Relaxed structures: I4/m Ti5Se4(110) on P-3m1 La2O2Se(0001)

4 cells of Ti5Se4(110) on 7 of La2O2Se(0001), with [001] along [1-100]; the film is strained by +4.4% and +1.2% in the plane and −1.5% along its normal. The learned potential PET-MAD placed the film on the substrate, for up to three pairs of terminations. DFT then relaxed up to 6 Å on each side of the interface, with the rest of the substrate held and the rest of the film rigid, and the same atoms of each slab alone.

The interface (42 La, 42 O, 53 Se and 40 Ti atoms), relaxed in r2SCAN+rVV10:
177
Lattice="0 7.0564 0 -14.259 -3.5282 0 0 0 46.08" pbc="T T F"
O -10.187 -1.178 6.644
O -6.113 -1.178 6.644
O -12.224 2.351 6.644
O -8.15 2.351 6.644
O -4.076 2.351 6.644
O -0.002 2.351 6.644
O -2.039 5.879 6.644
La -12.225 -2.352 7.189
La -10.188 1.176 7.189
La -6.114 1.176 7.189
La -2.04 1.176 7.189
La -8.151 4.704 7.189
La -4.077 4.704 7.189
La -0.003 4.704 7.189
Se -12.223 0.003 9.269
Se -8.149 0.003 9.269
Se -4.075 0.003 9.269
Se -0.001 0.003 9.269
Se -10.186 3.531 9.269
Se -6.112 3.531 9.269
Se -2.038 3.531 9.269
La -10.185 -1.176 11.342
La -6.111 -1.176 11.342
La -12.222 2.352 11.342
La -8.148 2.352 11.342
La -4.074 2.352 11.342
La 0 2.352 11.342
La -2.037 5.88 11.342
O -12.222 -2.352 11.973
O -10.185 1.176 11.973
O -6.111 1.176 11.973
O -2.037 1.176 11.973
O -8.148 4.704 11.973
O -4.074 4.704 11.973
O 0 4.704 11.973
O -10.185 -1.176 13.743
O -6.111 -1.176 13.743
O -12.222 2.352 13.743
O -8.148 2.352 13.743
O -4.074 2.352 13.743
O 0 2.352 13.743
O -2.037 5.88 13.743
La -12.222 -2.352 14.373
La -10.185 1.176 14.373
La -6.111 1.176 14.373
La -2.037 1.176 14.373
La -8.148 4.704 14.373
La -4.074 4.704 14.373
La 0 4.704 14.373
Se -12.222 0 16.434
Se -8.148 0 16.434
Se -4.074 0 16.434
Se 0 0 16.434
Se -10.185 3.528 16.434
Se -6.111 3.528 16.434
Se -2.037 3.528 16.434
La -10.185 -1.176 18.495
La -6.111 -1.176 18.495
La -12.222 2.352 18.495
La -8.148 2.352 18.495
La -4.074 2.352 18.495
La 0 2.352 18.495
La -2.037 5.88 18.495
O -12.222 -2.352 19.125
O -10.185 1.176 19.125
O -6.111 1.176 19.125
O -2.037 1.176 19.125
O -8.148 4.704 19.125
O -4.074 4.704 19.125
O 0 4.704 19.125
O -10.185 -1.176 20.895
O -6.111 -1.176 20.895
O -12.222 2.352 20.895
O -8.148 2.352 20.895
O -4.074 2.352 20.895
O 0 2.352 20.895
O -2.037 5.88 20.895
La -12.229 -2.384 21.519
La -14.255 1.176 21.516
La -10.196 1.161 21.525
La -6.117 1.195 21.534
La -2.027 1.184 21.528
La -8.15 4.705 21.545
La -4.064 4.715 21.523
Se -12.212 -0.129 23.486
Se -1.996 3.604 23.491
Se -14.23 -3.519 23.567
Se -4.123 0.047 23.584
Se -6.08 3.585 23.624
Se -8.241 0.144 23.737
Se -10.163 3.367 23.682
La -3.832 2.509 25.514
La -10.308 -1.46 25.582
La -12.448 2.023 25.573
La -2.081 5.984 25.633
La -6.189 -0.929 25.675
La -14.18 -1.184 25.8
O -1.912 1.238 25.89
La -7.769 2.631 25.982
O -0.254 4.668 25.977
O -8.049 4.782 26.072
O -4.379 4.912 26.408
O -12.186 -2.923 26.511
O -5.698 1.465 26.538
O -11.959 -0.079 26.621
Se -9.926 1.816 28.226
Se -2.82 -0.081 28.449
Se -2.722 3.268 28.364
Ti -11.895 3.683 28.429
Ti -4.627 5.07 28.445
Se -9.851 -1.793 28.498
Ti -11.846 -0.058 28.547
Ti -4.859 1.579 28.497
Se -6.576 -0.25 29.073
Se -13.653 1.777 29.07
Se -6.573 3.442 29.092
Se -13.763 -1.752 29.161
Ti -9.005 0.012 30.066
Ti -1.901 1.638 30.14
Ti -9.001 3.437 30.089
Ti -1.884 5.164 30.07
Ti -11.364 1.783 30.532
Ti -4.26 3.382 30.538
Ti -11.415 -1.815 30.58
Ti -4.301 -0.167 30.574
Ti -6.614 1.615 30.931
Ti -13.759 0.02 31.004
Ti -13.762 3.461 30.999
Ti -6.619 5.165 31.008
Se -9.07 -1.807 31.942
Se -1.963 -0.139 31.976
Se -9.067 1.707 31.974
Se -1.951 3.43 31.978
Ti -10.953 -0.05 32.621
Ti -3.843 1.648 32.644
Ti -10.949 3.491 32.628
Ti -3.85 5.167 32.65
Se -5.774 3.399 32.736
Se -12.91 -1.809 32.759
Se -5.787 -0.111 32.764
Se -12.875 1.726 32.75
Se -9.9 -0.078 35.021
Se -2.771 1.687 35.021
Se -9.9 3.451 35.021
Se -2.771 5.215 35.021
Ti -11.839 -1.848 35.111
Ti -4.71 -0.084 35.111
Ti -11.839 1.68 35.111
Ti -4.71 3.444 35.111
Se -13.74 -0.084 35.82
Se -6.611 1.68 35.82
Se -13.74 3.444 35.82
Se -6.611 5.208 35.82
Ti -9.068 -1.846 36.773
Ti -1.938 -0.082 36.773
Ti -9.068 1.682 36.773
Ti -1.938 3.446 36.773
Ti -11.4 -0.082 37.187
Ti -4.27 1.682 37.187
Ti -11.4 3.446 37.187
Ti -4.27 5.21 37.187
Ti -13.741 -1.848 37.723
Ti -6.612 -0.083 37.723
Ti -13.741 1.681 37.723
Ti -6.612 3.445 37.723
Se -9.058 -0.081 38.68
Se -1.929 1.683 38.68
Se -9.058 3.448 38.68
Se -1.929 5.212 38.68
Ti -10.951 -1.847 39.092
Ti -3.822 -0.083 39.092
Ti -10.951 1.681 39.092
Ti -3.822 3.445 39.092
Se -12.846 -0.082 39.444
Se -5.716 1.682 39.444
Se -12.846 3.446 39.444
Se -5.716 5.21 39.444

The strained slab of I4/m Ti5Se4(110) alone (32 Se and 40 Ti atoms), relaxed in r2SCAN+rVV10:
72
Lattice="0 7.0564 0 -14.259 -3.5282 0 0 0 25.6" pbc="T T F"
Se -9.984 -1.854 7.237
Se -2.855 -0.09 7.237
Se -9.984 1.675 7.237
Se -2.855 3.439 7.237
Ti -11.88 -0.088 7.593
Ti -4.75 1.676 7.593
Ti -11.88 3.44 7.593
Ti -4.75 5.204 7.593
Se -13.754 -1.852 8.015
Se -6.625 -0.088 8.015
Se -13.754 1.676 8.015
Se -6.625 3.44 8.015
Ti -9.067 -0.09 8.95
Ti -1.938 1.674 8.95
Ti -9.067 3.438 8.95
Ti -1.938 5.202 8.95
Ti -11.454 -1.854 9.485
Ti -4.324 -0.09 9.485
Ti -11.454 1.674 9.485
Ti -4.324 3.438 9.485
Ti -13.826 -0.089 9.915
Ti -6.696 1.675 9.915
Ti -13.826 3.44 9.915
Ti -6.696 5.204 9.915
Se -9.134 -1.853 10.845
Se -2.005 -0.089 10.845
Se -9.134 1.675 10.845
Se -2.005 3.439 10.845
Ti -11.019 -0.088 11.543
Ti -3.89 1.676 11.543
Ti -11.019 3.44 11.543
Ti -3.89 5.204 11.543
Se -12.971 -1.853 11.671
Se -5.841 -0.089 11.671
Se -12.971 1.675 11.671
Se -5.841 3.44 11.671
Se -9.938 -0.081 13.926
Se -2.808 1.683 13.926
Se -9.938 3.447 13.926
Se -2.808 5.211 13.926
Ti -11.877 -1.852 14.016
Ti -4.747 -0.088 14.016
Ti -11.877 1.676 14.016
Ti -4.747 3.441 14.016
Se -13.778 -0.088 14.726
Se -6.648 1.677 14.726
Se -13.778 3.441 14.726
Se -6.648 5.205 14.726
Ti -9.105 -1.85 15.678
Ti -1.976 -0.085 15.678
Ti -9.105 1.679 15.678
Ti -1.976 3.443 15.678
Ti -11.437 -0.086 16.092
Ti -4.308 1.678 16.092
Ti -11.437 3.442 16.092
Ti -4.308 5.207 16.092
Ti -13.779 -1.851 16.629
Ti -6.649 -0.087 16.629
Ti -13.779 1.677 16.629
Ti -6.649 3.441 16.629
Se -9.096 -0.084 17.586
Se -1.966 1.68 17.586
Se -9.096 3.444 17.586
Se -1.966 5.208 17.586
Ti -10.989 -1.851 17.997
Ti -3.859 -0.087 17.997
Ti -10.989 1.677 17.997
Ti -3.859 3.441 17.997
Se -12.883 -0.086 18.349
Se -5.754 1.678 18.349
Se -12.883 3.442 18.349
Se -5.754 5.206 18.349
